Relaxed crystal structures

Mg2Mn3AlS8 (C2/m), relaxed in r2SCAN:
{"group": "C2/m", "cell": {"a": 12.251, "b": 7.412, "c": 7.412, "beta": 126.94}, "sites": [["Mg", "4i", 0.3761, 0, 0.1254], ["Mn", "2a", 0, 0, 0], ["Mn", "4f", 0.25, 0.25, 0.5], ["Al", "2c", 0, 0, 0.5], ["S", "4i", 0.2393, 0, 0.2616], ["S", "4i", 0.2436, 0, 0.7175], ["S", "8j", 0.0085, 0.2229, 0.2663]]}
